Relaxed structures: amorphous In35Al27Zn20Sn18 oxide

A learned potential made each cell by melting and quenching, and DFT then relaxed it at 0 K.

A cell of the glass, with its volume free (Al10In14O58Sn7Zn8), relaxed in r2SCAN+rVV10:
97
Lattice="10.6838 0 0 0 10.6838 0 0 0 10.6838" pbc="T T T"
O 4.964 9.874 0.039
Al 1.107 1.105 0.45
Sn 6.648 8.675 0.445
Zn 5.842 0.984 0.545
Al 9.585 7.007 0.485
O 10.224 8.71 0.51
O 1.217 2.862 0.653
In 3.948 6.265 0.8
O 4.513 2.731 0.961
O 7.713 10.344 1.008
O 7.473 2.463 1.066
O 10.171 0.684 1.2
O 2.473 0.462 1.308
O 7.989 7.364 1.356
O 2.725 7.719 1.487
O 10.515 6.333 1.863
In 3.751 9.509 1.915
Sn 6.047 3.743 1.975
O 2.171 5.137 2.049
Zn 8.929 1.892 2.185
Al 1.238 3.663 2.186
O 5.24 0.518 2.339
O 5.704 8.485 2.28
O 4.971 5.558 2.495
In 10.17 9.639 2.491
Al 1.464 6.877 2.558
O 7.548 4.773 2.818
Zn 9.437 5.061 2.843
O 10.312 3.24 2.918
In 3.539 1.566 2.961
In 6.769 6.77 2.955
O 1.048 8.536 3.224
In 6.863 10.35 3.285
O 2.045 2.944 3.623
O 4.922 3.135 3.58
O 7.906 1.519 3.795
O 8.604 9.362 3.756
In 3.377 4.817 3.928
O 3.156 10.324 3.854
O 0.571 0.413 3.96
O 1.967 6.352 4.245
O 9.644 5.906 4.514
Al 1.582 9.629 4.588
Sn 0.226 2.228 4.707
O 7.145 6.967 4.923
O 5.647 9.771 4.862
Al 8.174 2.004 5.462
Zn 5.423 2.73 5.457
O 9.091 3.504 5.539
In 0.364 6.924 5.562
Zn 9.274 9.752 5.566
Al 4.138 10.36 5.552
O 3.946 1.414 5.678
O 0.307 8.981 5.709
O 6.358 4.572 5.816
Sn 8.175 5.393 5.768
O 3.74 4.227 5.908
O 2.839 9.171 5.933
O 9.563 1.036 6.053
In 6.117 8.265 6.17
O 1.098 2.484 6.447
O 4.433 6.921 6.446
O 6.798 1.756 6.451
Al 4.949 5.25 6.655
Zn 2.972 2.617 6.818
O 7.891 9.31 6.843
Al 2.988 7.758 6.981
O 9.329 6.566 7.063
O 1.582 6.711 7.221
O 5.014 9.941 7.356
O 6.864 7.062 7.716
In 6.814 0.25 7.876
In 10.517 1.671 7.912
Al 8.404 8.017 8.121
O 5.16 4.759 8.311
O 7.877 4.435 8.433
Zn 9.653 5.314 8.568
O 9.929 8.94 8.559
O 2.855 2.729 8.749
O 2.884 8.347 8.682
O 8.616 1.08 8.93
O 10.353 3.496 8.934
In 0.922 7.843 8.936
Zn 4.234 9.557 9.052
Sn 6.65 5.851 9.264
O 5.907 1.815 9.351
O 7.517 9.257 9.355
O 0.532 0.518 9.546
In 7.783 2.868 9.711
Sn 4.508 3.377 9.693
In 1.441 4.213 9.7
O 8.514 6.782 9.665
O 0.29 6.121 9.938
O 3.275 4.973 10.111
Sn 9.333 10.225 10.138
O 5.523 7.149 10.346
O 6.187 4.46 10.678

A cell of the glass, with its volume free (Al11In13O58Sn7Zn8), relaxed in r2SCAN+rVV10:
97
Lattice="10.5408 0 0 0 10.5408 0 0 0 10.5408" pbc="T T T"
O 4.878 0.441 0.224
In 10.096 4.849 0.153
In 4.471 4.589 0.505
O 8.547 6.047 0.631
O 0.877 6.513 0.551
Sn 1.697 9.246 0.609
O 7.979 1.036 0.706
Sn 7.132 2.952 1.011
O 3.392 2.787 1.11
Zn 4.489 7.524 1.21
Al 1.61 2.621 1.336
O 2.268 0.451 1.524
O 10.411 1.696 1.634
Al 4.223 1.245 1.707
In 8.49 9.648 1.76
O 0.024 9.69 1.763
O 0.766 4.203 1.879
O 6.111 4.663 1.942
O 3.471 5.791 2.067
O 5.811 2.082 2.282
O 8.404 3.735 2.448
Sn 1.404 6.179 2.395
O 2.106 8.123 2.37
In 7.952 5.962 2.579
O 7.67 7.98 2.617
Al 0.93 0.409 2.827
O 5.174 8.031 3.027
O 4.273 0.216 3.161
O 1.615 2.216 3.193
Sn 9.876 2.751 3.322
O 9.985 6.248 3.259
O 7.468 10.283 3.575
In 4.646 6.038 3.803
In 3.378 8.961 3.773
In 6.247 3.466 3.868
Al 6.696 8.672 3.933
O 10.203 0.901 4.176
O 1.733 5.647 4.324
O 1.728 10.111 4.281
O 6.621 5.542 4.42
In 2.195 3.603 4.613
O 4.256 4.072 4.561
O 8.089 2.513 4.675
O 0.01 3.868 4.835
Zn 4.185 0.878 4.892
Al 10.308 5.721 4.89
Sn 7.216 0.755 5.24
O 3.785 7.431 5.169
O 7.633 7.985 5.322
O 5.685 9.795 5.419
O 5.653 2.002 5.518
Sn 1.022 0.763 5.751
O 2.743 1.825 5.772
O 0.289 7.074 5.95
O 8.923 5.386 6.043
Zn 9.022 3.471 6.202
In 2.296 6.529 6.225
In 9.425 8.664 6.168
In 6.994 6.305 6.537
O 8.546 0.105 6.559
In 4.407 3.375 6.673
O 2.499 4.453 6.705
O 0.677 9.724 6.921
O 0.052 2.07 6.966
Al 5.199 9.248 7.054
O 5.94 4.521 7.278
O 3.501 9.826 7.324
O 5.552 7.591 7.483
Al 9.181 1.295 7.728
O 8.026 2.636 7.7
Zn 9.613 6.131 7.843
O 8.811 7.89 7.947
O 2.492 7.443 8.034
Al 1.907 9.189 8.132
O 5.805 10.474 8.271
O 3.632 2.46 8.403
In 1.879 3.692 8.612
Al 7.097 3.928 8.551
O 7.836 5.531 8.552
O 0.555 5.414 8.802
Zn 4.409 6.852 8.845
Sn 3.993 0.608 8.969
O 9.609 0.553 9.228
Zn 9.419 9.079 9.314
O 2.191 10.451 9.414
O 0.733 8.458 9.465
O 3.081 5.289 9.551
Al 1.803 6.704 9.593
O 6.046 3.425 9.919
Zn 7.368 6.936 9.967
Zn 6.7 10.464 10.048
O 0.842 2.737 10.16
O 8.751 3.263 10.255
O 5.493 6.525 10.417
O 3.135 7.986 10.423
O 7.794 8.914 10.408
Al 9.679 1.746 10.531

A cell of the glass, with its volume free (Al11In15O61Sn7Zn8), relaxed in r2SCAN+rVV10:
102
Lattice="10.7837 0 0 0 10.7837 0 0 0 10.7837" pbc="T T T"
O 8.567 0.277 0.065
Al 2.634 5.785 0.338
O 5.91 5.59 0.399
O 0.53 1.171 0.504
Al 7.609 5.043 0.51
In 10.535 7.53 0.459
Al 4.983 0.544 0.558
O 7.042 3.368 0.609
Al 5.235 3.741 0.692
Al 10.16 10.511 0.797
O 3.455 10.635 1.092
O 6.674 8.312 1.357
O 1.682 3.48 1.535
In 4.79 7.363 1.506
O 9.39 8.989 1.502
In 8.095 1.858 1.573
O 9.817 3.432 1.698
O 6.121 0.814 1.901
O 2.97 6.059 2.051
O 0.096 6.38 2.119
O 8.104 5.465 2.152
O 9.805 0.591 2.409
Sn 0.526 2.044 2.399
O 4.961 3.902 2.438
Al 9.804 5.064 2.569
Al 2.892 10.133 2.725
Zn 3.035 4.211 2.773
O 3.803 8.6 2.818
O 1.325 9.223 2.769
Al 7.213 8.23 3.015
O 2.083 0.999 3.158
Zn 1.795 7.287 3.213
O 5.891 7.044 3.38
In 6.391 5 3.488
O 7.65 2.154 3.634
In 10.211 9.378 3.589
Sn 6.034 0.764 3.918
O 8.62 8.02 4.023
O 6.638 9.635 3.983
O 4.047 10.696 4.185
O 10.723 2.339 4.296
O 10.048 5.04 4.307
O 2.524 3.586 4.607
In 4.662 8.27 4.703
Sn 3.034 1.642 4.793
O 0.231 7.748 4.908
O 4.984 2.179 4.98
O 2.998 7.029 5.011
Sn 8.968 1.73 5.139
O 7.623 5.803 5.055
O 9.432 10.551 5.159
Zn 0.491 3.912 5.292
O 5.191 5.094 5.296
Sn 9.39 6.635 5.399
O 7.11 0.841 5.827
In 7.768 9.484 5.987
In 3.382 5.026 6.178
Zn 1.586 7.437 6.198
O 7.286 3.488 6.275
Al 6.621 5.114 6.254
O 2.142 0.98 6.442
O 1.32 5.213 6.445
O 5.751 8.699 6.397
O 9.833 2.693 6.697
Sn 5.873 2.185 6.907
O 8.612 7.802 6.901
O 4.83 0.567 7.505
O 4.277 3.363 7.473
O 9.507 5.613 7.498
Al 3.129 0.197 7.683
O 6.811 5.595 7.911
In 0.519 1.83 7.979
O 3.567 6.19 7.957
O 0.976 7.698 7.991
O 10.24 0.087 8.103
O 7.506 10.058 8.114
In 8.446 3.888 8.218
O 3.494 9.336 8.157
Sn 5.568 9.497 8.255
In 0.646 5.53 8.365
Al 8.203 6.827 8.474
O 6.983 2.339 8.599
Zn 10.513 9.075 8.567
In 8.478 0.935 8.872
O 1.356 3.562 8.947
Zn 2.699 7.759 8.878
O 2.357 1.004 9.037
O 6.493 7.8 9.126
In 5.169 6.104 9.238
In 3.346 2.908 9.286
O 9.698 2.658 9.402
O 9.17 7.977 9.59
O 8.479 5.48 9.867
O 5.709 10.247 10.158
O 1.076 6.043 10.338
O 3.768 4.539 10.523
O 3.622 7.222 10.519
In 7.586 9.133 10.55
O 0.523 9.44 10.535
Zn 0.29 3.241 10.718
Zn 1.99 10.742 10.664
O 4.656 2.177 10.757

A cell of the glass, with its volume free (Al11In13O58Sn7Zn8), relaxed in r2SCAN+rVV10:
97
Lattice="10.6233 0 0 0 10.6233 0 0 0 10.6233" pbc="T T T"
O 8.651 7.838 0.2
O 9.16 10.336 0.2
O 5.707 8.351 0.448
In 2.152 10.33 0.622
O 9.614 4.966 0.698
Al 4.437 2.224 0.847
O 8.802 2.534 0.807
Al 3.402 5.243 0.766
O 5.775 0.799 1.027
O 3.152 3.533 0.972
O 1.911 6.15 1
O 5.663 3.224 1.714
Zn 8.694 6.455 1.713
O 4.787 5.736 1.796
O 3.322 1.184 1.91
O 10.454 7.388 1.87
In 9.501 9.286 1.915
Sn 7.238 1.887 1.972
Al 9.546 3.764 2.068
O 3.497 8.95 2.073
O 0.888 10.1 2.221
Sn 5.223 7.668 2.319
Al 1.032 6.256 2.642
O 0.187 2.599 2.689
In 2.217 2.898 2.712
Al 6.214 4.673 2.651
O 7.046 6.354 2.744
Zn 4.743 0.04 2.753
O 7.858 3.731 2.792
O 8.586 0.553 2.961
O 6.096 9.269 3.129
O 2.275 5.029 3.165
O 10.221 5.141 3.153
Sn 2.172 9.241 3.582
Zn 10.41 1.052 3.744
O 6.188 1.212 3.81
O 8.674 8.643 3.842
O 1.455 7.443 3.971
O 4.367 7.164 4.14
O 5.42 4.372 4.29
Sn 7.407 10.186 4.404
O 3.374 10.54 4.499
Sn 3.588 5.307 4.572
Zn 7.736 7.006 4.57
O 3.073 3.108 4.734
O 0.519 10.017 4.673
Zn 10.397 8.146 4.844
Al 9.911 5.004 4.874
In 5.031 2.356 5.112
O 8.605 4.096 5.527
O 9.485 6.61 5.473
O 0.11 1.81 5.728
O 0.789 4.856 5.759
O 6.338 9.421 5.929
O 8.623 0.187 5.993
O 6.652 6.452 5.988
Zn 1.542 3.116 6.108
Zn 6.703 4.585 6.14
In 4.996 7.606 6.233
Al 3.385 10.548 6.268
O 6.705 2.571 6.431
O 3.468 5.965 6.416
In 8.794 2.318 6.51
Sn 0.053 10.49 6.597
O 3.461 8.879 6.72
O 4.34 1.28 6.788
O 0.5 8.474 6.908
O 1.935 0.35 7.233
In 0.279 6.327 7.162
O 5.043 4.33 7.646
Al 6.905 9.478 7.594
O 2.293 3.594 7.845
Al 3.281 5.083 8.013
In 5.793 1.986 8.231
O 5.749 8.188 8.225
O 9.99 0.039 8.421
O 9.401 2.82 8.444
In 2.225 8.551 8.37
O 8.281 8.647 8.377
O 1.969 6.416 8.5
O 6.5 0.122 8.718
In 2.522 1.755 8.73
O 9.758 5.909 8.793
Al 5.631 4.662 9.266
Al 9.567 9.241 9.471
O 6.697 3.291 9.578
In 8.573 4.337 9.595
O 3.322 9.857 9.64
O 4.296 1.906 9.727
O 4.039 5.283 9.727
O 6.923 5.741 9.736
Sn 7 7.67 9.707
O 0.611 8.628 9.83
In 9.868 1.474 9.982
Zn 5.236 10.14 10.148
O 1.274 1.388 10.319
In 0.329 6.582 10.367

A cell of the glass, with its volume free (Al10In14O60Sn8Zn8), relaxed in r2SCAN+rVV10:
100
Lattice="10.7024 0 0 0 10.7024 0 0 0 10.7024" pbc="T T T"
Zn 9.442 9.667 0.082
O 4.011 4.729 0.167
O 10.606 8.059 0.305
Zn 6.449 8.655 0.254
O 8.358 2.335 0.458
O 5.282 2.339 0.584
Al 1.594 8.569 0.55
In 3.663 0.689 0.672
O 1.429 4.796 0.666
Al 2.861 5.93 0.733
O 5.948 6.692 0.744
O 2.567 2.209 1.472
O 9.084 5.256 1.48
O 7.94 8.437 1.491
In 7.305 4.036 1.567
Sn 9.572 7.18 1.739
O 10.081 10.516 1.692
Zn 4.111 3.455 1.772
O 7.135 0.462 2.026
O 1.737 8.978 2.239
Sn 8.984 1.393 2.294
O 3.479 6.361 2.335
Al 5.245 6.368 2.288
Sn 0.146 4.516 2.375
O 10.666 2.539 2.454
O 4.236 10.435 2.491
O 0.617 6.488 2.569
O 5.578 4.667 2.742
O 7.841 2.873 3.165
Al 7.454 8.488 3.257
Al 2.994 9.546 3.296
O 6.047 7.447 3.401
In 2.068 2.047 3.526
In 5.771 0.658 3.606
O 4.316 2.472 3.608
O 9.105 7.868 3.607
In 0.082 9.766 3.606
O 1.714 4.149 3.658
Zn 2.295 6.449 3.958
O 1.976 0.073 4.174
O 9.421 0.648 4.178
O 9.868 4.846 4.233
O 7.186 9.765 4.394
O 3.429 8.417 4.57
Sn 4.844 3.989 4.762
Zn 10.115 6.825 4.985
In 8.368 3.447 5.1
Zn 4.997 7.41 5.096
O 0.587 8.468 5.134
Al 0.687 4.152 5.231
O 3.88 5.656 5.255
Al 8.183 0.101 5.417
O 4.781 0.267 5.375
O 6.623 4.521 5.442
O 7.184 1.613 5.559
O 1.137 5.837 5.62
O 1.73 2.642 5.739
O 10.084 3.362 6.203
In 3.134 9.956 6.166
O 6.263 7.006 6.448
O 4.713 2.917 6.541
O 9.523 10.501 6.553
O 9.089 7.517 6.843
In 0.088 1.582 6.899
Sn 5.689 1.108 6.996
Al 6.559 5.365 6.985
In 0.151 8.886 7.134
In 2.391 6.362 7.183
O 7.197 10.288 7.186
O 1.46 10.643 7.2
Zn 2.932 2.85 7.261
O 3.189 8.197 7.408
O 8.151 4.841 7.593
In 7.205 8.272 7.729
O 4.264 10.693 7.916
O 8.903 1.718 8.095
O 2.284 4.565 8.088
O 0.642 7.105 8.222
Al 8.701 0.017 8.256
Sn 9.588 6.156 8.331
O 5.482 5.213 8.412
O 6.285 2.113 8.741
O 0.682 2.057 8.982
O 10.207 9.947 8.951
Zn 1.211 0.256 9.187
In 8.492 3.331 9.201
O 5.737 7.856 9.189
In 3.956 8.968 9.197
O 3.279 2.529 9.269
O 10.24 4.538 9.352
O 8.038 6.918 9.372
Sn 5.022 3.534 9.56
Sn 1.476 3.696 9.69
Al 6.375 6.199 9.797
O 7.824 10.112 9.751
O 6.885 4.455 10.279
O 2.307 9.995 10.377
O 2.735 7.425 10.548
O 5.149 10.12 10.611
In 6.724 0.927 10.667

A cell of the glass, with its volume free (Al11In15O61Sn7Zn8), relaxed in r2SCAN+rVV10:
102
Lattice="10.7949 0 0 0 10.7949 0 0 0 10.7949" pbc="T T T"
O 9.952 9.98 0.194
In 5.245 0.077 0.531
O 2.269 5.677 0.519
Sn 8.121 9.342 0.641
O 5.395 5.137 0.76
Zn 10.474 0.864 1.053
O 3.093 2.943 1.052
O 6.189 2.225 1.252
O 9.325 2.549 1.429
O 8.127 7.315 1.451
Zn 6.119 7.07 1.741
O 4.136 7.486 1.839
In 2.656 8.976 1.801
O 6.352 9.225 1.76
O 10.662 5.4 1.873
O 3.772 10.686 1.994
Al 1.679 5.286 2.159
In 4.765 3.485 2.256
Al 9.257 6.324 2.393
O 8.575 10.48 2.484
Zn 2.207 2.128 2.596
O 0.527 1.312 2.738
In 7.536 1.885 2.839
O 3.461 4.962 2.951
O 8.341 4.959 3.049
O 0.956 9.231 3.033
In 10.059 3.61 3.155
O 1.294 3.85 3.241
O 1.778 6.726 3.312
Al 7.136 9.791 3.265
O 3.855 2.064 3.613
O 5.939 6.362 3.737
Sn 3.905 6.758 3.721
O 9.756 7.242 3.849
O 6.354 0.428 3.89
O 6.19 3.43 3.909
Al 0.609 7.82 3.996
In 4.299 0.082 4.069
Al 6.998 4.953 4.139
In 10.747 10.746 4.074
O 8.946 2.297 4.372
O 3.906 8.773 4.385
O 7.162 8.805 4.679
In 1.781 4.772 5.085
Zn 4.516 2.847 5.304
O 10.521 4.883 5.463
O 3.21 6.172 5.548
O 9.329 10.754 5.501
Zn 6.57 7.205 5.62
O 0.577 8.108 5.744
O 1.466 10.788 5.69
O 2.551 3.049 5.786
O 7.55 5.48 5.755
In 9.53 6.751 5.993
O 4.021 0.885 6.101
Al 9.037 1.738 6.101
Zn 4.16 8.532 6.248
Sn 7.707 9.857 6.341
Al 2.241 1.465 6.367
O 5.156 4.095 6.632
O 10.774 2.066 6.807
Al 1.261 9.359 6.802
O 5.165 7.045 6.943
O 8.639 3.322 6.984
O 8.199 8.045 6.983
O 7.778 0.886 7.144
O 5.844 9.63 7.16
Sn 10.532 4.052 7.38
Sn 6.951 4.279 7.444
O 1.58 4.938 7.542
In 3.733 5.398 7.513
O 2.927 9.278 7.571
O 9.628 5.815 7.945
In 4.379 0.114 8.057
O 0.128 9.889 8.06
O 2.299 1.431 8.153
O 1.587 7.504 8.649
In 0.176 1.043 8.726
O 6.842 5.852 8.703
In 6.002 7.938 8.658
O 6.559 2.996 8.932
Zn 7.488 1.299 9.064
Al 3.088 8.337 9.276
O 3.513 4.209 9.399
O 4.053 6.763 9.385
O 0.055 3.86 9.503
O 9.272 1.792 9.619
In 1.079 5.711 9.561
O 4.633 9.299 9.612
Sn 8.573 6.292 9.655
O 4.435 1.245 9.785
O 7.742 8.136 9.793
In 0.254 8.729 9.797
Sn 2.805 2.379 9.972
O 10.291 6.909 10.416
O 7.09 10.748 10.396
O 1.133 1.403 10.554
Al 9.527 3.239 10.58
O 8.376 4.567 10.636
Al 3.905 5.488 10.649
O 2.146 9.036 10.639
Zn 6.534 3.753 10.684
